Relaxed surfaces of Y2Si3 (Imm2)

Miller indices refer to the conventional cell with roughly a = 3.9 Å, b = 4.0 Å, c = 13.8 Å. A slab's termination, or an adsorbate's site, needn't be the most stable one. Unless it was free, the lattice is the bulk crystal's, which may come from another functional.

A (001) slab (6 Si and 4 Y atoms), relaxed in r2SCAN with the first 4 atoms held:
10
Lattice="3.8601 0 0 0 4.0404 0 0 0 26.8632" pbc="T T F"
Y 1.93 2.02 11.033
Si 0 0 12.322
Y 1.93 0 14.542
Si 0 2.02 15.532
Y 0 2.02 7.872
Si 1.93 0 8.554
Si 0 0 10.018
Si 1.93 2.02 16.917
Y 0 0 18.087
Si 1.93 2.02 19.223

A (013) slab (15 Si and 10 Y atoms), relaxed in r2SCAN with the first 8 atoms held:
25
Lattice="3.8601 0 0 1.93 9.1774 0 0 0 28.9427" pbc="T T F"
Si 3.86 0.931 12.191
Y 3.86 4.037 12.15
Si 1.93 8.372 13.718
Si 1.93 4.627 14.321
Y 1.93 1.496 14.384
Si 3.86 3.6 15.225
Y 3.86 6.705 15.184
Si 3.86 1.863 16.752
Si 3.86 8.468 8.158
Y 3.86 5.436 8.551
Si 1.93 7.47 9.062
Y 3.86 1.34 9.255
Si 1.93 3.635 9.633
Si 1.93 5.816 10.826
Si 1.93 1.957 11.349
Y 3.86 8.051 11.352
Si 1.93 7.321 17.328
Y 1.93 4.181 17.411
Y 1.93 0.158 18.168
Si 3.86 6.296 18.225
Si 3.86 4.599 19.852
Y 1.93 6.876 20.34
Si 3.86 0.731 20.461
Y 1.93 2.785 20.859
Si 3.86 8.885 21.359

A (015) slab (36 Si and 24 Y atoms), relaxed in r2SCAN with the first 22 atoms held:
60
Lattice="7.7201 0 0 1.93 12.228 0 0 0 28.9628" pbc="T T F"
Si 1.93 10.815 12.204
Si 5.79 10.815 12.204
Y 1.93 0.814 12.524
Y 5.79 0.814 12.524
Si 3.86 5.403 12.968
Si 7.72 5.403 12.968
Y 1.93 7.798 13.042
Y 5.79 7.798 13.042
Si 3.86 10.044 13.334
Si 7.72 10.044 13.334
Si 3.86 1.925 14.481
Si 7.72 1.925 14.481
Y 1.93 4.152 14.801
Y 5.79 4.152 14.801
Si 3.86 8.741 15.245
Si 7.72 8.741 15.245
Y 1.93 11.136 15.319
Y 5.79 11.136 15.319
Si 1.93 1.154 15.611
Si 5.79 1.154 15.611
Si 3.86 5.262 16.759
Si 7.72 5.262 16.759
Si 1.93 4.034 7.688
Y 3.768 6.166 8.198
Y 7.813 6.166 8.199
Y 5.791 1.202 8.713
Y 1.93 1.264 8.659
Si 3.954 3.338 8.673
Si 7.627 3.339 8.674
Si 5.79 7.51 9.773
Si 1.93 7.562 9.849
Si 1.942 12.001 10.156
Si 5.779 12.012 10.161
Y 3.869 9.698 10.344
Y 7.711 9.704 10.343
Si 3.846 2.158 10.774
Si 7.734 2.156 10.773
Y 1.93 4.479 10.788
Y 5.789 4.496 10.753
Si 3.865 6.731 11.047
Si 7.716 6.736 11.048
Y 1.926 7.437 17.067
Y 5.794 7.462 17.065
Si 3.86 12.008 17.482
Si 7.719 11.966 17.488
Y 3.899 2.178 17.696
Y 7.682 2.177 17.696
Si 1.93 4.428 17.864
Si 5.79 4.477 17.852
Si 3.86 8.578 19.103
Si 7.719 8.612 19.133
Y 5.744 10.794 19.248
Y 1.974 10.797 19.25
Si 1.93 0.827 19.645
Si 5.791 3.279 19.823
Y 3.87 5.541 19.81
Y 7.71 5.544 19.808
Si 1.93 3.196 19.89
Si 1.93 7.765 20.205
Si 5.789 7.753 20.194

A (103) slab (30 Si and 20 Y atoms), relaxed in r2SCAN with the first 22 atoms held:
50
Lattice="8.0809 0 0 -2.0202 9.001 0 0 0 30.0771" pbc="T T F"
Y 0 8.07 12.144
Y 4.04 8.07 12.144
Si 2.02 6.043 12.963
Si 6.061 6.043 12.963
Si 2.02 3.755 13.561
Si 6.061 3.755 13.561
Y 0 1.754 14.401
Y 4.04 1.754 14.401
Si 2.02 7.814 14.451
Si 6.061 7.814 14.451
Y 0 5.586 15.1
Y 4.04 5.586 15.1
Si 2.02 3.56 15.918
Si 6.061 3.56 15.918
Si 2.02 1.272 16.516
Si 6.061 1.272 16.516
Si 2.02 5.331 17.406
Si 6.061 5.331 17.406
Y 2.02 8.272 17.357
Y 6.061 8.272 17.357
Y 0 3.103 18.055
Y 4.04 3.103 18.055
Si -1.982 8.936 7.688
Si 4.075 3.808 8.402
Y 4.152 6.771 8.579
Y -0.116 6.888 8.59
Si 6.171 4.581 9.078
Y 2.113 1.584 9.216
Y 6.062 1.618 9.252
Si 2.017 8.499 9.837
Si 6.052 8.619 9.972
Si 2.002 6.204 10.561
Si 6.058 6.354 10.682
Si 4.042 1.251 11.438
Si 0.129 1.383 11.449
Y 4.073 4.254 11.449
Y -0.048 4.291 11.479
Si 2.013 1.034 18.847
Si 6.06 1.008 18.855
Si 4.039 7.707 19.388
Si 0.005 7.761 19.414
Y 1.927 5.7 20.342
Y 6.157 5.708 20.36
Si 2.085 2.666 20.544
Si 6.01 2.664 20.53
Y 4.048 0.417 20.971
Y -0.01 0.465 20.978
Si 0.004 3.583 21.037
Si 4.035 7.294 21.667
Si 0 7.478 21.72
